Relaxed point defects in SiGe (R-3m)

Each is one defect in a periodic cell, named by the atoms that it adds and removes. Nearby atoms may have rearranged, and its site needn't be the most stable one. Unless it was free, the lattice is the bulk crystal's, which may come from another functional.

One Ge vacancy (Ge31Si32, net moment 0.5 μB), relaxed in r2SCAN:
63
Lattice="7.8494 -4.5319 -6.4137 0 9.0637 -6.4137 7.8494 4.5319 6.4137" pbc="T T T"
Si 7.849 2.281 -9.983
Si 5.9 5.657 -9.983
Si 9.799 5.657 -9.983
Si 7.849 4.532 -9.239
Ge 7.849 -2.26 -6.844
Ge 5.932 1.231 -6.826
Ge 9.767 1.231 -6.826
Ge 4.032 4.522 -6.826
Ge 11.667 4.522 -6.826
Ge 5.949 7.843 -6.826
Ge 9.75 7.843 -6.826
Ge 1.967 7.928 -6.844
Ge 13.732 7.928 -6.844
Ge 7.849 0.011 -5.983
Ge 6.193 3.576 -6.031
Ge 9.506 3.576 -6.031
Ge 7.849 6.444 -6.031
Ge 3.935 6.792 -5.983
Ge 11.764 6.792 -5.983
Si 3.938 0.002 -3.571
Si 7.849 0.001 -3.576
Si 11.761 0.002 -3.571
Si 1.971 3.409 -3.571
Si 5.917 3.416 -3.607
Si 9.781 3.416 -3.607
Si 13.728 3.409 -3.571
Si 3.926 6.797 -3.576
Si 7.849 6.763 -3.607
Si 11.773 6.797 -3.576
Si 5.882 10.184 -3.571
Si 9.817 10.184 -3.571
Si 3.942 2.276 -2.851
Si 11.757 2.276 -2.851
Si 7.849 9.044 -2.851
Si 5.897 -1.143 -2.818
Si 9.802 -1.143 -2.818
Si 7.849 2.27 -2.815
Si 1.959 5.678 -2.818
Si 5.891 5.663 -2.815
Si 9.808 5.663 -2.815
Si 13.74 5.678 -2.818
Si 3.912 9.06 -2.818
Si 11.787 9.06 -2.818
Ge 3.934 2.271 -0.438
Ge 7.849 2.255 -0.413
Ge 11.765 2.271 -0.438
Ge 5.877 5.67 -0.413
Ge 9.821 5.67 -0.413
Ge 7.849 9.053 -0.438
Ge 1.962 1.133 0.424
Ge 5.903 1.097 0.44
Ge 9.796 1.097 0.44
Ge 13.737 1.133 0.424
Ge 7.849 4.532 0.441
Ge 3.901 4.564 0.44
Ge 11.797 4.564 0.44
Ge 5.848 7.935 0.44
Ge 9.851 7.935 0.44
Ge 7.849 11.33 0.424
Si 7.849 4.532 2.842
Si 5.882 3.396 3.578
Si 9.817 3.396 3.578
Si 7.849 6.804 3.578
